Relaxed structures from a DFT study of interstitial H in amorphous InGaZnO4 (cooled at 3 K/ps)

They can include metastable forms and reference structures, such as a clean host or a free molecule. Learned potentials proposed many of the starting structures, and made any amorphous part.

A periodic cell (24 Ga, 1 H, 24 In, 96 O and 24 Zn atoms, charge -1), relaxed in r2SCAN:
169
Lattice="12.9457 0 0 0 12.9457 0 0 0 12.9457" pbc="T T T"
In 11.208 8.328 0.02
Zn 1.192 2.525 0.085
O 8.048 2.902 0.093
O 2.362 6.337 0.059
O 5.55 1.152 0.186
O 8.254 12.898 0.314
O 12.425 6.557 0.433
O 5.187 7.791 0.382
Ga 4.62 12.447 0.657
O 5.207 4.346 0.759
O 9.557 7.412 0.808
In 2.359 10.286 0.792
Ga 11.964 4.736 0.867
Ga 9.872 0.565 1.04
Zn 12.405 11.4 0.964
Zn 7.262 1.509 1.339
O 12.306 9.454 1.334
Ga 9.306 3.644 1.47
In 6.314 5.922 1.535
O 7.669 10.004 1.469
In 4.352 2.469 1.63
Zn 5.785 9.285 1.619
O 4.398 10.756 1.574
O 10.945 12.295 1.831
O 0.955 1.998 1.92
In 1.198 6.819 1.86
Ga 8.682 8.531 1.928
O 1.243 11.653 1.911
O 0.578 4.82 2.03
O 3.805 0.472 2.083
O 7.966 4.696 2.177
O 2.196 8.692 2.168
O 9.162 1.806 2.32
O 10.907 4.136 2.334
O 7.107 7.661 2.341
Zn 1.918 0.47 2.457
O 6.129 2.123 2.806
Ga 1.209 3.427 3.014
O 3.122 3.494 3.141
Ga 11.914 9.1 3.075
O 2.935 6.296 3.167
O 9.979 9.027 3.237
O 12.736 7.489 3.37
O 5.659 5.646 3.62
Ga 3.204 8.091 3.591
O 4.88 8.848 3.559
Zn 4.5 10.854 3.597
Zn 11.065 12.105 3.694
Ga 3.931 4.968 3.927
Zn 1.119 11.271 3.859
O 12.278 10.624 4.028
Ga 5.847 0.912 4.133
Zn 11.279 4.342 4.219
In 7.682 4.672 4.188
O 5.873 12.032 4.211
Zn 9.265 1.675 4.306
In 6.529 7.703 4.342
O 1.317 0.296 4.476
O 0.092 3.363 4.519
O 8.438 6.595 4.567
O 2.872 10.935 4.719
Ga 9.304 9.665 4.829
O 11.03 0.723 4.979
O 9.424 3.543 4.994
O 7.471 9.553 5.012
O 9.459 11.517 4.957
O 7.517 1.02 5.148
O 4.36 1.399 5.132
O 2.33 7.963 5.186
In 0.32 7.038 5.306
O 11.298 5.926 5.438
Zn 7.372 11.775 5.424
In 0.102 1.604 5.585
O 3.96 4.554 5.769
In 2.952 12.845 5.84
O 6.741 4.062 5.881
Ga 9.694 6.762 5.879
Ga 3.871 2.785 6.31
O 6.239 7.348 6.332
O 9.772 8.602 6.279
O 12.916 8.826 6.278
In 1.899 9.622 6.339
Ga 10.373 12.472 6.323
Zn 6.884 2.206 6.538
O 2.289 1.935 6.784
Ga 9.295 3.843 6.869
In 5.59 5.493 6.869
O 0.79 5.769 6.861
In 7.258 9.072 7.122
O 11.449 11.272 7.136
O 1.698 11.554 7.102
O 8.97 5.647 7.226
O 7.642 11.277 7.313
O 11.044 3.639 7.388
Zn 11.928 5.348 7.42
O 12.777 1.145 7.613
O 5.228 2.395 7.625
O 4.242 12.523 7.571
O 9.772 0.617 7.651
In 11.457 9.189 7.67
O 8.125 2.831 7.905
O 5.463 9.692 7.956
O 2.553 8.599 8.059
In 2.144 6.426 8.219
O 11.269 7.091 8.165
Zn 11.101 1.948 8.325
O 4.311 6.657 8.265
Zn 5.98 11.541 8.273
In 0 12.066 8.389
O 2.723 4.346 8.49
Ga 4.59 1.025 8.716
Zn 2.924 11.479 8.673
In 1.529 2.45 8.768
Ga 4.284 8.634 8.823
O 6.416 5.121 8.918
O 7.839 8.118 8.883
In 8.427 6.12 9.177
O 0.116 10.011 9.196
In 9.245 12.505 9.337
Ga 7.208 3.346 9.407
H 3.131 4.326 9.376
O 10.285 9.591 9.392
O 3.301 1.765 9.743
O 1.622 12.49 9.682
Ga 4.934 5.884 9.84
O 5.619 12.81 9.776
O 3.631 10.132 9.879
Ga 11.326 6.989 9.966
O 11.319 12.426 9.981
O 12.406 5.448 10.09
Zn 1.625 9.108 10.14
Ga 8.643 9.262 10.124
O 11.253 2.508 10.207
O 1.986 7.096 10.192
O 8.52 4.288 10.323
O 8.456 1.213 10.413
Ga 12.744 3.62 10.438
O 8.153 11.118 10.374
O 5.035 7.607 10.585
O 9.641 6.902 10.703
O 6.105 2.699 10.758
In 11.699 10.428 10.792
O 4.102 4.752 10.934
Zn 4.607 11.221 11.047
O 12.248 8.114 11.127
Zn 4.097 2.743 11.159
Zn 11.848 0.804 11.326
In 6.777 0.589 11.473
In 9.56 2.806 11.466
Ga 1.546 12.522 11.509
In 0.717 6.318 11.634
O 7.66 8.889 11.667
O 0.725 1.171 11.782
Ga 6.379 7.668 11.911
O 2.198 9.121 12.072
O 0.19 11.353 12.106
Zn 3.504 7.766 12.205
Zn 6.592 3.969 12.27
O 0.131 4.051 12.287
O 7.109 5.976 12.343
O 10.205 10.114 12.264
O 5.952 11.619 12.318
O 3.163 12.029 12.341
Zn 9.115 6.041 12.406
In 8.131 10.852 12.588
O 10.715 1.515 12.708
Zn 3.483 4.839 12.846
O 3.12 2.903 12.854
O 10.216 4.475 12.853

A periodic cell (24 Ga, 1 H, 24 In, 96 O and 24 Zn atoms, charge -1), relaxed in HSE06:
169
Lattice="12.9457 0 0 0 12.9457 0 0 0 12.9457" pbc="T T T"
In 11.215 8.336 0.024
Zn 1.205 2.528 0.082
O 8.051 2.911 0.1
O 2.353 6.329 0.062
O 5.551 1.148 0.167
O 8.257 12.877 0.316
O 12.433 6.557 0.446
O 5.193 7.816 0.363
Ga 4.613 12.453 0.644
O 5.219 4.352 0.759
O 9.562 7.426 0.785
In 2.371 10.287 0.817
Ga 11.966 4.738 0.87
Ga 9.866 0.559 1.039
Zn 12.401 11.387 0.974
Zn 7.262 1.502 1.326
O 12.296 9.447 1.345
O 7.666 9.977 1.43
Ga 9.312 3.637 1.476
In 6.35 5.896 1.542
In 4.352 2.469 1.618
Zn 5.78 9.29 1.607
O 4.395 10.769 1.571
O 10.952 12.311 1.839
O 0.968 2.003 1.918
In 1.201 6.806 1.873
Ga 8.683 8.524 1.919
O 1.247 11.64 1.92
O 3.791 0.485 2.047
O 0.573 4.821 2.049
O 7.976 4.676 2.208
O 2.212 8.668 2.152
O 9.164 1.804 2.316
O 10.911 4.134 2.33
O 7.12 7.639 2.337
Zn 1.911 0.465 2.451
O 6.11 2.092 2.785
Ga 1.215 3.424 3.014
O 3.129 3.5 3.128
Ga 11.907 9.091 3.08
O 2.932 6.293 3.188
O 9.972 9.025 3.23
O 12.753 7.498 3.385
O 4.884 8.843 3.546
O 5.664 5.642 3.61
Ga 3.209 8.087 3.586
Zn 4.495 10.852 3.603
Zn 11.044 12.085 3.698
Ga 3.939 4.964 3.922
Zn 1.112 11.274 3.87
O 12.272 10.615 4.026
Ga 5.841 0.904 4.129
Zn 11.299 4.344 4.212
In 7.7 4.689 4.211
O 5.888 12.028 4.176
Zn 9.253 1.679 4.305
In 6.53 7.693 4.325
O 1.31 0.293 4.486
O 0.095 3.332 4.515
O 8.441 6.598 4.586
O 2.873 10.948 4.732
Ga 9.311 9.645 4.837
O 11.013 0.704 4.992
O 9.422 3.543 5.007
O 7.484 9.512 5.008
O 9.459 11.497 4.976
O 7.501 1.033 5.141
O 4.349 1.374 5.126
O 2.33 7.993 5.173
In 0.333 7.068 5.319
O 11.315 5.927 5.43
Zn 7.371 11.761 5.395
In 0.076 1.58 5.57
O 3.972 4.533 5.758
O 6.739 4.088 5.884
Ga 9.717 6.762 5.878
In 2.93 12.847 5.854
Ga 3.874 2.766 6.295
O 6.201 7.345 6.301
O 9.836 8.591 6.254
O 12.94 8.841 6.298
Ga 10.368 12.459 6.343
In 1.917 9.62 6.354
Zn 6.89 2.23 6.534
O 2.297 1.937 6.797
Ga 9.313 3.848 6.877
In 5.571 5.5 6.86
O 0.807 5.797 6.857
In 7.192 9.068 7.103
O 1.692 11.544 7.105
O 9.003 5.65 7.232
O 11.443 11.267 7.163
O 7.579 11.241 7.266
O 11.056 3.643 7.393
Zn 11.945 5.355 7.403
O 12.771 1.123 7.586
O 5.224 2.384 7.609
O 4.221 12.527 7.574
O 9.773 0.6 7.675
In 11.47 9.186 7.676
O 8.128 2.848 7.905
O 5.434 9.679 7.975
O 2.557 8.588 8.059
In 2.132 6.439 8.239
O 11.312 7.095 8.17
Zn 5.951 11.541 8.249
Zn 11.125 1.951 8.322
O 4.299 6.644 8.263
In 0.002 12.06 8.393
O 2.695 4.375 8.534
Ga 4.583 1.029 8.708
Zn 2.911 11.48 8.68
In 1.538 2.474 8.768
O 7.86 8.124 8.831
Ga 4.266 8.625 8.848
O 6.42 5.134 8.905
In 8.424 6.125 9.16
O 0.111 10.02 9.219
Ga 7.207 3.364 9.402
H 3.105 4.369 9.415
O 10.311 9.542 9.412
In 9.279 12.556 9.394
O 3.3 1.774 9.731
O 1.609 12.482 9.689
Ga 4.939 5.886 9.83
O 5.614 12.816 9.762
O 3.616 10.13 9.884
Ga 11.327 6.997 9.966
O 11.328 12.431 9.997
O 12.408 5.454 10.119
Ga 8.635 9.275 10.077
O 11.24 2.516 10.214
O 1.966 7.109 10.203
Zn 1.616 9.117 10.171
O 8.51 4.294 10.327
O 8.443 1.222 10.445
Ga 12.73 3.626 10.446
O 8.193 11.129 10.357
O 5.049 7.603 10.568
O 6.105 2.709 10.743
O 9.639 6.873 10.674
In 11.689 10.433 10.797
O 4.106 4.761 10.923
Zn 4.096 2.753 11.145
O 12.24 8.104 11.146
Zn 4.585 11.226 11.053
Zn 11.857 0.824 11.34
In 6.757 0.583 11.462
In 9.553 2.816 11.474
Ga 1.534 12.511 11.513
In 0.709 6.325 11.645
O 7.654 8.9 11.616
O 0.733 1.163 11.795
Ga 6.384 7.676 11.905
O 2.213 9.146 12.096
O 0.171 11.359 12.109
Zn 3.494 7.772 12.244
O 0.125 4.047 12.296
Zn 6.598 3.969 12.264
O 10.218 10.127 12.281
O 5.953 11.623 12.304
O 3.156 12.032 12.34
O 7.111 5.989 12.356
Zn 9.123 6.044 12.39
In 8.143 10.844 12.57
O 10.69 1.51 12.701
Zn 3.5 4.846 12.835
O 3.133 2.914 12.851
O 10.212 4.474 12.861

A periodic cell (24 Ga, 24 In, 96 O and 24 Zn atoms), relaxed in r2SCAN:
168
Lattice="12.9457 0 0 0 12.9457 0 0 0 12.9457" pbc="T T T"
Zn 3.513 4.95 0.018
Zn 1.128 2.56 0.082
O 7.974 3.011 0.06
O 5.543 1.208 0.195
O 2.264 6.323 0.191
In 11.181 8.419 0.162
O 8.253 0.001 0.309
O 5.206 7.837 0.338
O 12.403 6.662 0.612
In 2.268 10.448 0.709
Ga 4.629 12.503 0.667
O 5.191 4.379 0.846
O 9.514 7.415 0.779
Ga 9.866 0.59 1.025
Zn 12.411 11.481 1.029
Ga 12.005 4.87 1.098
Zn 7.24 1.55 1.322
Ga 9.259 3.636 1.401
O 12.361 9.537 1.417
O 7.686 10.046 1.428
In 4.315 2.499 1.542
In 6.38 5.95 1.484
O 4.381 10.805 1.526
Zn 5.817 9.354 1.599
O 0.913 2.018 1.916
Ga 8.659 8.556 1.91
O 10.969 12.391 1.868
In 1.178 6.867 2.006
O 2.411 8.653 1.956
O 1.235 11.682 2.016
O 3.774 0.524 2.067
O 8.017 4.769 2.136
O 9.146 1.848 2.287
O 10.806 4.185 2.294
O 7.088 7.703 2.339
O 0.475 4.929 2.365
Zn 1.902 0.512 2.527
O 6.107 2.175 2.779
Ga 1.207 3.411 3.055
O 3.101 3.505 3.072
O 2.996 6.334 3.14
O 9.986 9.058 3.204
Ga 11.925 9.177 3.156
O 12.842 7.641 3.511
Ga 3.269 8.133 3.548
O 4.925 8.91 3.53
O 5.686 5.664 3.595
Zn 4.492 10.9 3.554
Zn 11.088 12.174 3.724
Ga 3.96 4.956 3.848
Zn 1.121 11.278 3.975
Ga 5.859 0.924 4.065
In 7.697 4.697 4.141
O 12.258 10.685 4.136
O 5.916 12.043 4.125
Zn 11.32 4.331 4.209
Zn 9.271 1.701 4.275
In 6.505 7.693 4.354
O 1.312 0.307 4.539
O 0.072 3.307 4.542
O 8.424 6.63 4.556
Ga 9.319 9.684 4.812
O 2.913 10.934 4.753
O 9.454 3.569 4.925
O 9.459 11.542 4.936
O 11.044 0.748 5.045
O 7.492 9.527 5.028
O 7.528 1.041 5.101
O 4.363 1.341 5.081
O 2.401 8.005 5.142
O 11.374 5.948 5.394
In 0.44 7.042 5.43
Zn 7.386 11.807 5.366
In 0.119 1.621 5.681
O 3.936 4.462 5.651
O 6.775 4.087 5.838
Ga 9.757 6.781 5.785
In 2.984 12.82 5.856
Ga 3.872 2.72 6.219
O 9.923 8.606 6.185
Ga 10.324 12.483 6.336
O 6.082 7.364 6.354
O 0.142 8.833 6.411
Zn 6.892 2.235 6.48
In 2.104 9.552 6.478
O 2.293 1.91 6.793
Ga 9.326 3.842 6.795
In 5.512 5.433 6.796
O 0.785 5.638 6.926
O 9.081 5.654 7.143
In 7.188 9.104 7.099
O 1.728 11.536 7.139
O 11.338 11.252 7.221
O 11.078 3.606 7.312
O 7.694 11.332 7.252
Zn 11.859 5.361 7.402
O 5.228 2.474 7.566
In 11.494 9.159 7.634
O 4.278 12.641 7.605
O 9.833 0.641 7.699
O 12.798 1.171 7.761
O 8.167 2.828 7.828
O 5.476 9.828 7.973
O 3.977 5.726 8.225
O 11.322 7.082 8.204
O 2.756 8.57 8.204
Zn 6.051 11.661 8.202
Zn 11.071 2.033 8.396
In 12.918 11.99 8.382
In 1.929 5.731 8.592
O 7.954 8.168 8.75
Zn 2.961 11.62 8.691
Ga 4.747 1.147 8.77
O 6.523 5.225 8.838
In 1.567 1.916 8.874
Ga 4.359 8.878 9.016
In 8.505 6.171 9.063
Ga 7.273 3.484 9.289
O 0.194 10.047 9.274
In 9.303 12.421 9.301
O 10.479 9.328 9.53
O 1.73 3.864 9.595
O 1.582 12.697 9.611
Ga 4.947 5.832 9.745
O 5.725 12.836 9.749
O 3.421 1.688 9.845
Ga 11.236 7.345 10.009
O 3.623 10.339 9.96
O 11.374 12.426 10.018
Zn 1.711 9.008 10.068
O 8.693 4.321 10.167
O 1.87 7.006 10.19
O 5.171 7.626 10.233
Ga 8.715 9.127 10.157
O 11.238 2.654 10.276
O 8.297 10.991 10.315
O 8.512 1.039 10.429
O 12.14 5.688 10.401
O 6.271 2.703 10.595
O 9.509 7.095 10.685
Zn 3.269 3.305 10.84
In 11.793 10.461 10.893
Zn 4.677 11.386 11.046
Ga 11.717 4.152 11.232
O 4.483 4.84 11.166
Zn 11.84 0.914 11.294
O 12.263 8.253 11.299
In 9.325 2.676 11.409
In 6.733 0.704 11.454
Ga 1.574 12.681 11.482
O 0.762 1.374 11.55
O 7.567 8.924 11.633
In 0.665 6.506 11.755
Ga 6.29 7.675 11.784
Zn 6.279 4.016 12.101
O 2.153 9.121 12.073
O 0.286 11.501 12.184
O 7.056 6.004 12.278
Zn 9.055 6.079 12.319
O 10.254 10.212 12.349
O 5.994 11.707 12.323
O 3.147 12.145 12.336
In 8.133 10.894 12.532
O 0.031 4.146 12.578
O 10.293 4.521 12.594
O 10.68 1.574 12.684
O 2.999 3.063 12.813
Zn 3.344 7.938 12.928
